Relaxed structures: Ti5V7

Films of Ti5V7 with (10-10) faces were cut to different thicknesses. Each has the bulk's composition, and bare surfaces. The in-plane lattice was held at the bulk's, and all atoms relaxed.

The (10-10) surface of Ti5V7 (P-3m1), 4.3 Å film, relaxed in r2SCAN:
12
Lattice="5.0298 0 0 0 8.2181 0 0 0 15.9923" pbc="T T F"
V 2.515 2.15 6.641
Ti 0 3.571 6.745
Ti 0 0.636 6.836
V 1.183 6.069 7.244
V 3.846 6.069 7.244
Ti 2.515 0 7.996
V 2.515 4.109 7.996
V 1.183 2.149 8.749
V 3.846 2.149 8.749
Ti 0 4.647 9.248
Ti 0 7.582 9.156
V 2.515 6.068 9.352

The (10-10) surface of Ti5V7 (P-3m1), 4.3 Å film, relaxed in PBEsol:
12
Lattice="4.9818 0 0 0 8.1412 0 0 0 15.9923" pbc="T T F"
V 2.491 2.12 6.646
Ti 0 3.526 6.785
Ti 0 0.626 6.863
V 1.164 6.023 7.199
V 3.818 6.023 7.199
Ti 2.491 0 7.996
V 2.491 4.071 7.996
V 1.164 2.119 8.794
V 3.818 2.119 8.794
Ti 0 7.516 9.129
Ti 0 4.615 9.207
V 2.491 6.022 9.347

The (10-10) surface of Ti5V7 (P-3m1), 8.6 Å film, relaxed in r2SCAN:
24
Lattice="5.0298 0 0 0 8.2181 0 0 0 20.3069" pbc="T T F"
V 2.515 2.231 6.695
Ti 0 0.655 6.803
Ti 0 3.606 6.779
V 0.964 6.145 7.169
V 4.066 6.145 7.169
V 2.515 4.251 7.989
Ti 2.515 8.133 8.038
V 1.251 2.099 8.75
V 3.778 2.099 8.75
Ti 0 4.62 9.44
Ti 0 7.7 9.412
V 2.515 6.1 9.524
V 0 2.118 10.783
Ti 2.515 0.518 10.895
Ti 2.515 3.598 10.867
V 1.264 6.119 11.557
V 3.766 6.119 11.557
Ti 0 0.085 12.269
V 0 3.967 12.318
V 1.551 2.073 13.138
V 3.479 2.073 13.138
Ti 2.515 4.612 13.528
Ti 2.515 7.563 13.504
V 0 5.987 13.612

The (10-10) surface of Ti5V7 (P-3m1), 8.6 Å film, relaxed in PBEsol:
24
Lattice="4.9818 0 0 0 8.1412 0 0 0 20.3069" pbc="T T F"
V 2.491 2.211 6.708
Ti 0 0.643 6.831
Ti 0 3.563 6.807
V 0.968 6.086 7.192
V 4.014 6.086 7.192
V 2.491 4.189 7.995
Ti 2.491 8.066 8.032
V 1.239 2.072 8.786
V 3.742 2.072 8.786
Ti 0 4.577 9.438
Ti 0 7.627 9.42
V 2.491 6.042 9.508
V 0 2.1 10.798
Ti 2.491 0.514 10.887
Ti 2.491 3.564 10.869
V 1.252 6.069 11.521
V 3.73 6.069 11.521
Ti 0 0.075 12.275
V 0 3.953 12.312
V 1.523 2.055 13.115
V 3.459 2.055 13.115
Ti 2.491 4.578 13.5
Ti 2.491 7.498 13.476
V 0 5.93 13.599

The (10-10) surface of Ti5V7 (P-3m1), 12.9 Å film, relaxed in r2SCAN:
36
Lattice="5.0298 0 0 0 8.2181 0 0 0 24.6215" pbc="T T F"
V 2.515 2.302 6.702
Ti 0 0.706 6.787
Ti 0 3.707 6.774
V 0.976 6.214 7.137
V 4.054 6.214 7.137
V 2.515 4.39 8.007
Ti 2.515 8.179 8.009
V 1.246 2.198 8.68
V 3.784 2.198 8.68
Ti 0 4.718 9.416
Ti 0 7.71 9.369
V 2.515 6.217 9.567
V 0 2.08 10.715
Ti 2.515 0.524 10.825
Ti 2.515 3.658 10.827
V 1.309 6.068 11.694
V 3.721 6.068 11.694
Ti 0 0 12.311
V 0 4.109 12.311
V 1.309 2.15 12.927
V 3.721 2.15 12.927
Ti 2.515 4.56 13.794
Ti 2.515 7.694 13.797
V 0 6.138 13.907
V 2.515 2.001 15.055
Ti 0 3.5 15.206
Ti 0 0.508 15.252
V 1.246 6.02 15.941
V 3.784 6.02 15.941
Ti 2.515 0.039 16.612
V 2.515 3.828 16.615
V 0.976 2.004 17.485
V 4.054 2.004 17.485
Ti 0 4.511 17.847
Ti 0 7.512 17.834
V 2.515 5.916 17.919

The (10-10) surface of Ti5V7 (P-3m1), 12.9 Å film, relaxed in PBEsol:
36
Lattice="4.9818 0 0 0 8.1412 0 0 0 24.6215" pbc="T T F"
V 2.491 2.193 6.745
Ti 0 3.532 6.844
Ti 0 0.624 6.853
V 0.966 6.06 7.191
V 4.016 6.06 7.191
V 2.491 4.195 8.014
Ti 2.491 8.027 8.02
V 1.243 2.055 8.802
V 3.739 2.055 8.802
Ti 0 4.587 9.439
Ti 0 7.576 9.407
V 2.491 6.038 9.513
Ti 2.491 0.486 10.847
V 0 2.074 10.789
Ti 2.491 3.573 10.861
V 1.293 6.036 11.595
V 3.689 6.036 11.595
Ti 0 0 12.311
V 0 4.071 12.311
V 1.293 2.105 13.026
V 3.689 2.105 13.026
Ti 2.491 4.568 13.76
V 0 6.067 13.833
Ti 2.491 7.655 13.775
V 2.491 2.103 15.108
Ti 0 0.565 15.215
Ti 0 3.554 15.182
V 1.243 6.086 15.819
V 3.739 6.086 15.819
Ti 2.491 0.114 16.602
V 2.491 3.946 16.607
V 0.966 2.082 17.43
V 4.016 2.082 17.43
Ti 0 4.609 17.778
Ti 0 7.518 17.768
V 2.491 5.948 17.877
